Relaxed point defects in Al4GeO8 (C2/m)

Each is one defect in a periodic cell, named by the atoms that it adds and removes. Nearby atoms may have rearranged, and its site needn't be the most stable one. Unless it was free, the lattice is the bulk crystal's, which may come from another functional.

Al in place of one O atom (Al33Ge8O63, charge +3), loosely relaxed in r2SCAN:
104
Lattice="5.1898 -5.8218 -7.5281 -5.1898 -5.8218 7.5281 -6.5411 -5.8218 -7.5228" pbc="T T T"
Ge -1.437 -11.64 -14.804
Al -0.177 -10.072 -12.155
O -2.019 -10.215 -11.658
O 0.013 -8.695 -10.915
Al -1.899 -11.643 -10.289
Al -1.879 -8.725 -10.269
O -3.694 -8.778 -9.986
O -3.704 -11.644 -9.923
Al -4.645 -13.083 -9.688
Al -4.644 -10.205 -9.689
Al 1.275 -8.72 -9.609
O -1.507 -10.193 -9.225
O -1.578 -7.27 -9.171
O -5.365 -13.091 -8.07
O -5.365 -10.193 -8.071
O 0.392 -8.737 -8.089
O -5.002 -7.289 -8.065
Ge -6.497 -14.503 -7.466
Ge -6.501 -11.642 -7.496
Ge -0.759 -10.21 -7.533
Ge -6.494 -8.779 -7.467
Ge -0.738 -7.347 -7.548
O -1.891 -8.746 -6.956
O -2.271 -5.822 -7.002
O -1.882 -11.643 -6.943
O 0.023 -10.187 -5.864
O -0.076 -7.235 -5.851
O -5.708 -14.555 -5.817
O -5.727 -11.643 -5.821
O -5.708 -8.732 -5.816
Al 3.211 -7.3 -5.387
Al 3.211 -4.342 -5.386
Al -2.609 -11.644 -5.323
Al -2.623 -8.738 -5.342
O 2.279 -5.822 -5.269
O 2.25 -8.741 -5.233
O -3.603 -7.265 -5.173
Al -2.611 -5.822 -5.221
O -3.603 -4.379 -5.172
O -3.546 -13.097 -5.11
O -3.546 -10.191 -5.11
Al 0.419 -8.729 -4.797
Al 0.458 -5.821 -4.768
Al -5.361 -13.074 -4.747
Al -5.36 -10.213 -4.746
Al -5.367 -7.394 -4.626
O -7.262 -13.09 -4.058
O -7.262 -10.197 -4.058
O -7.209 -7.25 -4.129
O -1.396 -11.643 -3.983
O -1.408 -8.728 -4.01
O -1.392 -5.821 -3.987
O 0.659 -10.199 -3.51
O 0.674 -7.271 -3.491
O -5.162 -5.822 -3.535
O 0.673 -4.371 -3.491
O -5.179 -11.644 -3.393
O -5.177 -8.77 -3.386
Al -7.001 -11.644 -2.776
Al -1.154 -10.218 -2.684
Al -7.069 -8.74 -2.74
Al -1.147 -7.286 -2.704
Al -1.147 -4.354 -2.705
O -8.884 -8.687 -2.458
Al -9.851 -13.183 -2.274
Al -9.85 -10.104 -2.274
O -2.989 -7.283 -2.278
O -2.989 -4.359 -2.278
O -2.971 -13.082 -2.198
O -8.896 -11.644 -2.163
O -2.971 -10.205 -2.199
Al -3.95 -11.643 -2.064
Al -3.915 -8.745 -2.081
Al -3.937 -5.821 -2.121
O -6.697 -7.272 -1.697
O -0.622 -11.643 -1.561
O -6.767 -10.195 -1.643
O -0.629 -8.77 -1.65
O -0.743 -5.82 -1.643
O -0.63 -2.872 -1.65
O -4.798 -8.727 -0.561
O -4.806 -5.821 -0.593
O -4.899 -11.643 -0.542
O -10.19 -10.176 -0.536
Al -9.119 -11.644 -0.248
Ge -5.928 -10.118 -0.02
Ge -5.949 -7.254 -0.005
O -1.152 -10.077 0.577
O -7.081 -8.719 0.572
O -1.096 -7.268 0.598
O -1.094 -4.373 0.596
O -1.15 -1.562 0.577
O -5.266 -10.23 1.677
O -5.167 -7.277 1.665
Al -1.962 -7.278 2.134
Al -1.96 -4.363 2.133
Al -7.813 -8.727 2.186
O -2.94 -8.724 2.295
O -2.898 -5.82 2.349
Al -4.771 -8.736 2.731
Al -4.747 -5.821 2.717
O -6.599 -8.737 3.517
O -4.531 -7.265 4.017
Al -6.345 -7.246 4.843

Al in place of one O atom (Al33Ge8O63, charge +5), loosely relaxed in r2SCAN:
104
Lattice="5.1898 -5.8218 -7.5281 -5.1898 -5.8218 7.5281 -6.5411 -5.8218 -7.5228" pbc="T T T"
Al -0.214 -10.028 -12.472
O -1.957 -10.255 -11.589
O 0.019 -8.735 -11.088
Al -1.805 -8.726 -10.258
Al -1.932 -11.653 -10.193
O -3.68 -11.652 -9.766
O -3.653 -8.75 -9.823
Al -4.658 -13.091 -9.698
Al -4.646 -10.176 -9.677
Al 1.215 -8.725 -9.738
O -1.309 -10.244 -9.253
O -1.378 -7.257 -9.226
O -5.584 -13.041 -8.179
O -5.59 -10.21 -8.192
O -5.511 -15.992 -8.117
O 0.507 -8.718 -8.112
O -5.516 -7.267 -8.135
Ge -6.503 -14.521 -7.573
Ge -0.581 -10.158 -7.532
Ge -0.632 -7.275 -7.536
O -1.73 -11.656 -7.044
O -1.777 -8.732 -6.995
O -1.807 -5.797 -6.99
O -5.941 -8.839 -6.014
O -5.879 -14.46 -5.918
O -5.968 -11.684 -5.907
O -5.828 -5.768 -5.853
O 0.115 -10.17 -5.825
O 0.111 -7.263 -5.846
Al -2.622 -11.636 -5.496
Al -2.659 -8.734 -5.464
O -3.597 -13.082 -5.357
Al 3.219 -7.247 -5.364
Al -2.667 -5.804 -5.446
O -3.609 -10.2 -5.346
O -3.638 -7.261 -5.276
Al 3.253 -4.374 -5.288
O -3.606 -4.33 -5.294
O 2.319 -8.706 -5.116
Al -5.466 -7.411 -5.098
O 2.299 -5.806 -5.091
Al -5.424 -10.226 -4.881
Al -5.387 -13.056 -4.781
Al 0.48 -8.717 -4.797
Al 0.455 -5.81 -4.786
O -1.445 -11.604 -4.113
O -7.286 -10.184 -4.061
O -1.465 -8.726 -4.093
O -7.204 -7.199 -4.054
O -1.45 -5.827 -4.109
O -7.242 -13.108 -4.049
O -5.224 -8.71 -3.742
O -5.162 -11.6 -3.551
O 0.655 -10.141 -3.417
O 0.598 -7.271 -3.411
O 0.613 -4.39 -3.419
Al -1.215 -10.193 -2.877
Al -1.256 -7.289 -2.897
Al -1.254 -4.301 -2.895
Al -7.006 -11.629 -2.756
Al -7.062 -8.742 -2.849
O -3.083 -13.047 -2.427
O -3.055 -4.374 -2.401
O -8.825 -11.617 -2.256
O -8.832 -8.693 -2.253
Al -3.987 -11.572 -2.167
O -3.126 -9.983 -2.158
Al -4.416 -8.491 -2.246
Al -9.786 -13.089 -2.135
Al -9.793 -10.177 -2.148
O -3.039 -7.354 -2.125
O -6.177 -7.317 -1.809
O -0.942 -11.585 -1.694
O -6.399 -10.08 -1.738
O -0.951 -2.886 -1.738
O -0.976 -8.751 -1.642
O -1.151 -5.833 -1.625
Al -3.029 -5.739 -1.328
Al -2.533 -8.911 -0.63
O -4.695 -11.627 -0.545
O -4.412 -8.705 -0.432
O -4.524 -5.78 -0.421
Ge -0.093 -11.667 -0.084
Ge -0.113 -5.765 -0.051
Ge -0.182 -2.906 -0.123
Ge -5.829 -10.218 0.036
Ge -5.714 -7.216 0.062
O -1.402 -10.063 0.498
O -6.889 -8.684 0.485
O -1.48 -7.451 0.458
O -1.361 -4.412 0.479
O -1.208 -1.405 0.571
O -5.073 -10.169 1.696
O -5.043 -7.262 1.732
Al -7.801 -8.698 2.035
Al -1.957 -7.285 2.215
Al -1.977 -4.36 2.158
O -2.887 -8.753 2.419
O -2.882 -5.824 2.385
Al -4.724 -8.715 2.794
Al -4.699 -5.802 2.781
O -6.61 -8.703 3.384
O -4.535 -7.249 4.118
Al -6.455 -7.236 4.721

Al in place of one O atom (Al33Ge8O63, charge -1), loosely relaxed in r2SCAN:
104
Lattice="5.1898 -5.8218 -7.5281 -5.1898 -5.8218 7.5281 -6.5411 -5.8218 -7.5228" pbc="T T T"
Al -0.223 -10.182 -12.284
O -2.045 -10.17 -11.57
O -0.04 -8.684 -10.964
Al -1.872 -8.7 -10.251
Al -1.834 -11.647 -10.242
O -3.66 -11.647 -9.789
O -3.708 -8.736 -9.846
Al 1.232 -8.726 -9.696
Al -4.609 -13.093 -9.622
Al -4.609 -10.2 -9.621
O -1.471 -10.168 -9.197
O -5.475 -16.009 -8.101
O -5.451 -13.103 -8.087
O -5.452 -10.189 -8.086
O 0.462 -8.729 -8.117
O -5.475 -7.283 -8.1
Ge -0.69 -10.177 -7.507
Ge 5.132 -5.824 -7.515
Ge -0.42 -7.197 -7.347
O -1.774 -11.646 -6.936
O -1.826 -8.908 -6.878
O -5.78 -14.565 -5.871
O -5.77 -11.646 -5.897
O 0.207 -10.189 -5.864
O -5.781 -8.727 -5.869
O -5.786 -5.824 -5.845
O 0.386 -7.289 -5.728
Al -2.751 -5.825 -5.582
Al -2.617 -11.645 -5.403
Al -2.621 -8.742 -5.366
Al 3.251 -7.286 -5.334
Al 3.252 -4.36 -5.334
O -3.573 -13.089 -5.185
O -3.574 -10.203 -5.18
O 2.352 -8.755 -5.109
O -3.596 -7.319 -5.086
O -3.595 -4.329 -5.088
O 2.386 -5.823 -5.033
Al -5.378 -13.109 -4.824
Al -5.378 -10.184 -4.823
Al -5.413 -7.288 -4.755
Al 0.518 -8.764 -4.728
Al 0.541 -5.822 -4.657
O -7.243 -13.087 -4.183
O -7.243 -10.206 -4.181
O -1.387 -5.824 -4.182
O -1.362 -11.645 -4.103
O -1.343 -8.726 -4.086
O -7.236 -7.299 -4.042
O -5.172 -11.647 -3.5
O 0.67 -10.2 -3.443
O -5.231 -8.787 -3.434
O 0.68 -7.273 -3.358
O -5.206 -5.825 -3.444
O 0.68 -4.375 -3.357
Al -7.013 -11.648 -3.031
Al -1.179 -10.185 -2.768
Al -1.197 -7.278 -2.784
Al -1.196 -4.37 -2.784
Al -7.061 -8.772 -2.722
O -2.989 -13.132 -2.46
O -2.99 -10.162 -2.455
O -3.021 -7.285 -2.351
O -3.019 -4.364 -2.352
O -8.945 -11.648 -2.255
O -8.897 -8.736 -2.317
Al -3.878 -11.648 -2.222
Al -3.958 -8.745 -2.166
Al -3.951 -5.824 -2.162
Al -9.862 -13.124 -2.132
Al -9.861 -10.17 -2.133
O -6.892 -12.953 -1.786
O -6.89 -10.343 -1.784
O -0.839 -11.646 -1.671
O -0.834 -8.739 -1.672
O -6.661 -7.303 -1.667
O -0.854 -5.824 -1.693
O -0.835 -2.909 -1.672
O -4.305 -11.655 -0.57
O -4.73 -8.741 -0.586
O -4.75 -5.822 -0.593
Al -7.5 -11.654 -0.513
Ge -0.051 -8.738 -0.006
Ge -5.874 -7.286 0.021
Ge -0.042 -5.824 -0.031
Ge -0.052 -2.911 -0.005
Ge -5.633 -10.258 0.19
O -1.182 -7.275 0.535
O -1.183 -4.373 0.535
O -1.178 -10.189 0.598
O -1.178 -1.459 0.599
O -7.004 -8.567 0.652
O -4.982 -7.278 1.666
O -4.807 -10.176 1.801
Al -1.962 -7.272 2.098
Al -1.962 -4.375 2.099
Al -7.81 -8.728 2.163
O -2.838 -8.714 2.418
O -2.87 -5.824 2.373
Al -4.71 -5.822 2.727
Al -4.671 -8.703 2.802
O -6.533 -8.744 3.442
O -4.52 -7.27 4.086
Al -6.369 -7.285 4.76

Al in place of one O atom (Al33Ge8O63, charge -3), loosely relaxed in r2SCAN:
104
Lattice="5.1898 -5.8218 -7.5281 -5.1898 -5.8218 7.5281 -6.5411 -5.8218 -7.5228" pbc="T T T"
Al -0.184 -10.184 -12.267
O -2.042 -10.191 -11.606
O 0.005 -8.739 -10.98
Al -1.816 -8.736 -10.307
Al -1.832 -11.644 -10.249
O -3.646 -8.714 -9.882
O -3.662 -11.643 -9.839
Al -4.577 -13.121 -9.662
Al -4.577 -10.164 -9.662
Al 1.22 -8.724 -9.648
O -1.475 -10.189 -9.205
O -5.462 -16.001 -8.138
O -5.388 -13.111 -8.109
O -5.39 -10.177 -8.109
O 0.41 -8.734 -8.088
O -5.469 -7.291 -8.138
Ge -6.528 -14.561 -7.526
Ge -6.501 -11.644 -7.53
Ge -0.705 -10.174 -7.495
Ge -6.531 -8.729 -7.525
Ge -0.707 -7.175 -7.471
Ge -6.541 -5.823 -7.512
O -1.807 -11.646 -6.928
O -1.888 -8.919 -6.899
O -5.678 -14.582 -5.886
O -5.661 -11.644 -5.914
O -5.681 -8.706 -5.886
O 0.132 -10.189 -5.819
O 0.204 -7.284 -5.771
O -5.715 -5.823 -5.843
Al -2.588 -11.644 -5.358
Al 3.243 -7.281 -5.361
Al 3.246 -4.363 -5.363
Al -2.598 -8.716 -5.334
O 2.335 -8.749 -5.17
Al -2.678 -5.824 -5.228
O -3.526 -13.095 -5.143
O -3.527 -10.193 -5.142
O 2.344 -5.821 -5.116
O -3.566 -7.339 -4.879
O -3.564 -4.308 -4.885
Al -5.34 -13.111 -4.81
Al -5.34 -10.176 -4.81
Al 0.496 -8.741 -4.737
Al -5.376 -7.283 -4.738
Al 0.491 -5.822 -4.732
O -7.173 -13.116 -4.235
O -7.173 -10.172 -4.235
O -1.349 -11.644 -4.05
O -7.233 -7.275 -4.078
O -1.34 -8.724 -4.036
O -1.359 -5.823 -3.972
O -5.118 -11.644 -3.535
O -5.187 -8.727 -3.45
O 0.713 -10.192 -3.407
O 0.706 -7.28 -3.389
O -5.204 -5.822 -3.408
O 0.706 -4.365 -3.39
O -8.849 -11.64 -2.9
Al -6.97 -11.643 -2.934
Al -7.007 -8.73 -2.779
Al -1.147 -10.184 -2.736
Al -1.174 -7.28 -2.71
Al -1.175 -4.365 -2.711
O -2.988 -13.126 -2.386
O -2.988 -10.161 -2.384
O -8.837 -8.751 -2.352
Al -3.906 -11.644 -2.184
O -3.006 -7.278 -2.233
O -3.007 -4.367 -2.237
Al -9.663 -13.003 -2.101
Al -9.67 -10.281 -2.109
Al -3.971 -8.742 -2.119
Al -3.958 -5.823 -2.104
O -6.623 -13.077 -1.889
O -6.623 -10.209 -1.886
O -6.666 -7.276 -1.676
O -0.844 -11.644 -1.636
O -0.826 -8.731 -1.64
O -0.793 -5.822 -1.63
O -0.83 -2.916 -1.64
O -4.499 -11.647 -0.58
O -4.783 -8.734 -0.56
O -4.765 -5.822 -0.549
Al -7.939 -11.663 -0.045
Ge -5.894 -7.293 0.033
Ge -5.916 -10.289 0.057
O -1.125 -10.193 0.614
O -7.077 -8.554 0.627
O -1.095 -7.287 0.562
O -1.097 -4.36 0.563
O -1.128 -1.452 0.615
O -5.059 -7.279 1.709
O -4.994 -10.183 1.755
Al -1.942 -7.267 2.103
O -2.9 -5.824 2.133
Al -1.942 -4.38 2.105
Al -7.787 -8.75 2.194
O -2.855 -8.72 2.355
Al -4.694 -8.727 2.79
Al -4.677 -5.824 2.769
O -6.53 -8.742 3.492
O -4.474 -7.274 4.124
Al -6.335 -7.283 4.793

Al in place of one O atom (Al33Ge8O63, charge +2, atomic moments summing to 0.6 μB), loosely relaxed in r2SCAN:
104
Lattice="5.1898 -5.8218 -7.5281 -5.1898 -5.8218 7.5281 -6.5411 -5.8218 -7.5228" pbc="T T T"
Al -0.21 -10.193 -12.28
O -2.043 -10.181 -11.567
O -0.02 -8.674 -10.936
Al -1.876 -8.739 -10.264
Al -1.836 -11.643 -10.244
O -3.655 -11.644 -9.822
O -3.69 -8.72 -9.839
Al 1.283 -8.732 -9.705
Al -4.6 -13.091 -9.634
Al -4.604 -10.199 -9.637
O -1.482 -10.16 -9.167
O -1.644 -7.135 -9.074
O -5.403 -16.011 -8.072
O -5.409 -13.098 -8.07
O -5.41 -10.191 -8.071
O 0.464 -8.698 -8.143
O -5.402 -7.278 -8.072
Ge -0.669 -10.192 -7.522
Ge -0.494 -7.278 -7.456
Ge 5.17 -5.823 -7.509
O -1.789 -11.643 -6.941
O -1.743 -8.697 -6.917
O 0.159 -10.176 -5.881
O -5.768 -14.563 -5.832
O -5.767 -11.645 -5.826
O -5.769 -8.728 -5.831
O 0.217 -7.258 -5.811
O -5.764 -5.823 -5.833
Al -2.597 -11.646 -5.383
Al -2.578 -8.733 -5.361
Al 3.272 -7.278 -5.359
Al -2.673 -5.824 -5.382
Al 3.274 -4.368 -5.359
O -3.53 -13.107 -5.202
O -3.532 -10.186 -5.197
O 2.339 -8.735 -5.159
O -3.56 -7.312 -5.122
O 2.353 -5.822 -5.142
O -3.559 -4.336 -5.122
Al -5.342 -13.12 -4.806
Al -5.342 -10.171 -4.804
Al 0.516 -8.741 -4.756
Al -5.4 -7.274 -4.753
Al 0.54 -5.826 -4.699
O -1.355 -11.644 -4.088
O -1.332 -8.727 -4.075
O -1.361 -5.824 -4.122
O -7.253 -13.094 -4.038
O -7.253 -10.196 -4.029
O -7.233 -7.285 -4.038
O 0.691 -10.204 -3.482
O -5.151 -11.645 -3.438
O -5.21 -8.793 -3.405
O 0.713 -7.279 -3.423
O -5.182 -5.823 -3.428
O 0.711 -4.369 -3.431
Al -6.939 -11.648 -2.934
Al -1.146 -10.188 -2.764
Al -7.065 -8.725 -2.737
Al -1.146 -7.279 -2.749
Al -1.149 -4.365 -2.748
O -2.958 -13.112 -2.378
O -2.957 -10.172 -2.382
O -8.874 -8.749 -2.304
O -2.975 -7.274 -2.341
O -2.977 -4.363 -2.337
Al -9.898 -13.144 -2.155
O -8.906 -11.645 -2.154
Al -3.845 -11.642 -2.198
Al -9.895 -10.147 -2.153
Al -3.9 -8.728 -2.184
Al -3.914 -5.819 -2.15
O -0.76 -11.644 -1.68
O -0.753 -8.745 -1.675
O -0.783 -5.821 -1.677
O -0.752 -2.9 -1.676
O -6.672 -7.306 -1.639
O -6.824 -10.342 -1.527
Al -7.876 -11.657 -0.567
O -4.601 -11.632 -0.61
O -4.714 -8.751 -0.619
O -4.738 -5.819 -0.593
Ge -0.01 -8.728 0.014
Ge -5.858 -7.265 0.006
Ge -0.004 -5.823 0.002
Ge -0.01 -2.918 0.015
Ge -5.664 -10.171 0.051
O -1.135 -10.189 0.585
O -6.924 -8.779 0.606
O -1.135 -7.275 0.582
O -1.134 -4.372 0.584
O -1.135 -1.458 0.585
O -5.033 -7.292 1.646
O -4.992 -10.218 1.71
Al -1.937 -7.282 2.144
Al -1.933 -4.366 2.147
Al -7.766 -8.739 2.162
O -2.857 -8.736 2.36
O -2.854 -5.824 2.39
Al -4.702 -5.823 2.714
Al -4.679 -8.729 2.769
O -6.524 -8.741 3.452
O -4.501 -7.264 4.044
Al -6.338 -7.278 4.764

Al in place of one O atom (Al33Ge8O63, charge +4, atomic moments summing to 0.6 μB), loosely relaxed in r2SCAN:
104
Lattice="5.1898 -5.8218 -7.5281 -5.1898 -5.8218 7.5281 -6.5411 -5.8218 -7.5228" pbc="T T T"
Al -0.167 -10.04 -12.096
O -2.012 -10.22 -11.646
O 0.01 -8.67 -10.887
Al -1.903 -11.643 -10.274
Al -1.902 -8.708 -10.238
O -3.709 -11.643 -9.912
O -3.724 -8.75 -9.928
Al -4.651 -13.082 -9.676
Al -4.651 -10.204 -9.676
Al 1.287 -8.716 -9.601
O -1.519 -10.184 -9.221
O -1.623 -7.244 -9.136
O 0.392 -8.729 -8.094
O -5.362 -13.094 -8.05
O -5.361 -10.191 -8.05
O -5.067 -7.154 -8.016
Ge -6.504 -11.643 -7.486
Ge -0.761 -10.203 -7.537
Ge -0.721 -7.342 -7.536
Ge 5.115 -5.821 -7.504
Ge -6.512 -14.477 -7.445
Ge -6.512 -8.81 -7.444
O -1.88 -11.643 -6.957
O -1.891 -8.734 -6.953
O -2.206 -5.821 -6.968
O 0.036 -10.178 -5.883
O -5.718 -14.56 -5.803
O -5.753 -11.643 -5.808
O -5.717 -8.726 -5.803
O -0.055 -7.235 -5.846
Al -2.636 -11.643 -5.358
Al 3.234 -7.281 -5.382
Al 3.235 -4.361 -5.382
Al -2.634 -8.735 -5.35
O 2.286 -5.821 -5.268
O 2.273 -8.721 -5.24
O -3.62 -7.258 -5.184
Al -2.616 -5.821 -5.199
O -3.62 -4.385 -5.184
O -3.561 -13.1 -5.12
O -3.561 -10.186 -5.12
Al 0.436 -8.722 -4.815
Al 0.468 -5.821 -4.763
Al -5.368 -13.071 -4.733
Al -5.368 -10.215 -4.733
Al -5.357 -7.425 -4.568
O -7.202 -7.243 -4.119
O -7.27 -13.097 -4.044
O -1.411 -11.643 -4.038
O -7.27 -10.19 -4.044
O -1.416 -8.722 -4.017
O -1.387 -5.821 -3.98
O 0.648 -10.199 -3.54
O 0.679 -7.277 -3.486
O -5.15 -5.822 -3.533
O 0.679 -4.366 -3.486
O -5.182 -11.644 -3.386
O -5.18 -8.795 -3.358
Al -7.004 -11.643 -2.788
Al -1.176 -10.198 -2.765
Al -7.091 -8.757 -2.71
Al -1.133 -7.287 -2.706
Al -1.132 -4.355 -2.706
O -8.914 -8.715 -2.4
Al -9.917 -13.174 -2.262
Al -9.917 -10.112 -2.262
O -2.974 -7.287 -2.274
O -2.974 -4.355 -2.273
O -2.958 -13.081 -2.208
O -8.919 -11.643 -2.2
O -2.959 -10.206 -2.208
Al -3.94 -11.644 -2.071
Al -3.903 -8.749 -2.073
Al -3.919 -5.821 -2.11
O -0.645 -11.643 -1.678
O -6.709 -7.281 -1.693
O -6.813 -10.221 -1.608
O -0.591 -8.796 -1.649
O -0.726 -5.821 -1.635
O -0.591 -2.846 -1.649
O -4.798 -8.736 -0.566
O -4.815 -5.821 -0.602
O -4.887 -11.643 -0.55
O -10.257 -10.31 -0.488
Al -8.956 -11.643 -0.332
Ge -5.911 -10.123 -0.008
Ge -5.951 -7.261 -0.01
O -1.067 -10.15 0.59
O -7.081 -8.731 0.575
O -1.117 -7.273 0.599
O -1.117 -4.37 0.6
O -1.067 -1.493 0.59
O -5.154 -7.286 1.645
O -5.244 -10.23 1.682
Al -1.968 -7.28 2.149
Al -1.969 -4.363 2.149
Al -7.823 -8.729 2.178
O -2.917 -8.743 2.287
O -2.9 -5.821 2.35
Al -4.753 -8.742 2.712
Al -4.754 -5.821 2.685
O -6.605 -8.742 3.51
O -4.542 -7.266 3.987
Al -6.366 -7.266 4.762

Al in place of one O atom (Al33Ge8O63, charge -2, atomic moments summing to 0.5 μB), loosely relaxed in r2SCAN:
104
Lattice="5.1898 -5.8218 -7.5281 -5.1898 -5.8218 7.5281 -6.5411 -5.8218 -7.5228" pbc="T T T"
Al -0.202 -10.188 -12.276
O -2.033 -10.175 -11.576
O -0.03 -8.686 -10.946
Al -1.866 -8.704 -10.253
Al -1.826 -11.645 -10.239
O -3.698 -8.745 -9.873
O -3.649 -11.645 -9.787
Al 1.246 -8.731 -9.679
Al -4.594 -13.093 -9.62
Al -4.593 -10.196 -9.619
O -1.47 -10.169 -9.19
O -5.459 -16.01 -8.125
O -5.418 -13.102 -8.077
O -5.418 -10.186 -8.077
O 0.483 -8.758 -8.102
O -5.461 -7.28 -8.125
Ge -0.686 -10.172 -7.497
Ge 5.165 -5.823 -7.517
Ge -0.408 -7.174 -7.345
O -1.783 -11.645 -6.925
O -1.83 -8.902 -6.879
O -5.734 -14.572 -5.867
O -5.721 -11.644 -5.885
O -5.733 -8.717 -5.866
O 0.183 -10.186 -5.841
O -5.768 -5.823 -5.84
O 0.37 -7.284 -5.705
Al -2.658 -5.821 -5.479
Al -2.605 -11.644 -5.38
Al -2.607 -8.725 -5.356
Al 3.259 -7.284 -5.333
Al 3.258 -4.359 -5.335
O -3.553 -13.094 -5.165
O -3.553 -10.196 -5.159
O 2.353 -8.752 -5.122
O -3.576 -7.306 -5.04
O 2.391 -5.822 -5.025
O -3.578 -4.338 -5.039
Al -5.362 -13.11 -4.805
Al -5.362 -10.179 -4.803
Al 0.516 -8.761 -4.712
Al -5.391 -7.28 -4.748
Al 0.541 -5.822 -4.637
O -7.214 -13.1 -4.213
O -7.214 -10.188 -4.209
O -1.352 -11.644 -4.084
O -1.339 -8.715 -4.066
O -1.357 -5.823 -4.067
O -7.223 -7.291 -4.047
O -5.172 -11.644 -3.471
O 0.671 -10.183 -3.427
O -5.22 -8.782 -3.415
O -5.201 -5.823 -3.425
O 0.692 -7.272 -3.342
O 0.692 -4.373 -3.342
Al -7.069 -11.646 -3.035
Al -1.164 -10.181 -2.754
O -8.964 -11.645 -2.651
Al -7.056 -8.764 -2.723
Al -1.182 -7.272 -2.748
Al -1.181 -4.374 -2.747
O -2.982 -13.135 -2.455
O -2.983 -10.157 -2.446
O -8.888 -8.723 -2.344
O -3.006 -7.276 -2.321
O -3.006 -4.369 -2.321
Al -3.866 -11.647 -2.196
Al -9.789 -13.089 -2.141
Al -9.79 -10.201 -2.143
Al -3.943 -8.737 -2.149
Al -3.946 -5.822 -2.14
O -6.942 -12.959 -1.802
O -6.948 -10.334 -1.798
O -0.841 -11.645 -1.657
O -0.832 -8.734 -1.652
O -6.661 -7.299 -1.659
O -0.833 -2.912 -1.651
O -0.826 -5.823 -1.649
O -4.705 -8.702 -0.573
O -4.749 -5.82 -0.576
Al -7.517 -11.656 -0.45
O -4.211 -11.662 -0.523
Ge -0.018 -8.74 0.001
Ge -5.87 -7.287 0.031
Ge -0.005 -5.822 -0.007
Ge -0.018 -2.905 0.002
Ge -5.624 -10.269 0.196
O -1.14 -7.281 0.549
O -1.15 -10.189 0.61
O -1.14 -4.364 0.55
O -1.15 -1.457 0.612
O -7.007 -8.57 0.652
O -5.005 -7.278 1.688
O -4.821 -10.179 1.826
Al -1.957 -7.271 2.092
Al -1.956 -4.373 2.094
Al -7.795 -8.743 2.174
O -2.883 -5.821 2.261
O -2.837 -8.714 2.406
Al -4.698 -5.82 2.746
Al -4.672 -8.703 2.818
O -6.527 -8.753 3.463
O -4.519 -7.284 4.103
Al -6.353 -7.286 4.774

Ge in place of one O atom (Al32Ge9O63, charge +2), loosely relaxed in r2SCAN:
104
Lattice="5.1898 -5.8218 -7.5281 -5.1898 -5.8218 7.5281 -6.5411 -5.8218 -7.5228" pbc="T T T"
Al -0.239 -10.163 -12.356
O -2.011 -10.232 -11.604
O 0.046 -8.76 -11.032
Al -1.912 -11.644 -10.262
Al -1.803 -8.723 -10.281
O -3.626 -8.734 -9.851
O -3.662 -11.644 -9.817
Al -4.586 -13.112 -9.653
Al -4.586 -10.177 -9.652
Al 1.266 -8.751 -9.714
O -1.353 -10.222 -9.242
O -1.42 -7.255 -9.215
O -5.431 -16.007 -8.148
O -5.422 -13.11 -8.114
O -5.422 -10.179 -8.114
O 0.485 -8.745 -8.126
O -5.432 -7.282 -8.148
Ge -6.526 -11.645 -7.503
Ge -0.689 -10.167 -7.499
Ge -0.596 -7.222 -7.535
O -1.818 -11.645 -6.974
O -1.797 -8.71 -6.991
Ge -3.215 -5.821 -7.02
O -5.708 -14.559 -5.89
O -5.692 -11.644 -5.873
O -5.708 -8.729 -5.891
O -5.702 -5.823 -5.904
O 0.084 -10.165 -5.835
O 0.135 -7.266 -5.844
Al -2.602 -11.644 -5.393
Al -2.536 -8.696 -5.397
Al 3.25 -7.274 -5.377
Al 3.249 -4.37 -5.378
O -3.467 -7.171 -5.296
O -3.469 -4.473 -5.295
O -3.499 -13.139 -5.212
O -3.499 -10.149 -5.213
O 2.33 -8.734 -5.172
O 2.322 -5.822 -5.159
Al -5.327 -13.101 -4.809
Al -5.327 -10.187 -4.809
Al 0.502 -8.727 -4.769
Al -5.427 -7.304 -4.828
Al 0.485 -5.822 -4.771
Al -3.056 -5.822 -4.172
O -7.202 -13.107 -4.083
O -1.368 -11.644 -4.08
O -7.202 -10.18 -4.084
O -1.356 -8.688 -4.057
O -7.201 -7.234 -4.076
O -1.319 -5.823 -3.981
O -4.919 -5.823 -3.568
O -5.129 -11.644 -3.493
O 0.685 -10.177 -3.457
O -5.143 -8.707 -3.504
O 0.723 -7.282 -3.433
O 0.723 -4.363 -3.432
Al -6.984 -11.644 -2.801
Al -1.169 -10.184 -2.767
Al -6.992 -8.743 -2.753
Al -1.065 -7.281 -2.715
Al -1.064 -4.365 -2.715
O -3.033 -7.174 -2.495
O -3.033 -4.472 -2.496
O -2.988 -13.129 -2.39
O -8.843 -11.644 -2.37
O -2.988 -10.159 -2.389
O -8.815 -8.733 -2.323
Al -9.793 -13.106 -2.186
Al -3.88 -11.644 -2.202
Al -9.793 -10.182 -2.187
Al -3.925 -8.716 -2.184
Al -4.038 -5.823 -1.945
O -0.834 -11.644 -1.682
O -6.61 -10.212 -1.689
O -0.843 -8.731 -1.651
O -6.542 -7.244 -1.714
O -0.844 -2.915 -1.651
O -0.809 -5.823 -1.621
O -4.591 -11.646 -0.597
O -4.707 -8.724 -0.597
O -4.707 -5.823 -0.407
Ge -0.042 -11.645 -0.038
Ge -5.795 -10.251 -0.003
Ge -0.009 -8.727 -0.009
Ge -5.878 -7.303 0.029
Ge -0.009 -2.918 -0.009
O -6.99 -8.755 0.537
O -1.114 -10.193 0.596
O -1.114 -7.279 0.599
O -1.114 -4.367 0.599
O -1.115 -1.452 0.596
O -5.053 -10.2 1.684
O -5.106 -7.301 1.694
Al -7.727 -8.77 2.131
Al -1.926 -7.274 2.158
Al -1.926 -4.37 2.158
O -2.878 -5.822 2.34
O -2.859 -8.732 2.356
Al -4.714 -5.822 2.742
Al -4.687 -8.739 2.758
O -6.546 -8.78 3.471
O -4.505 -7.29 4.071
Al -6.358 -7.284 4.761
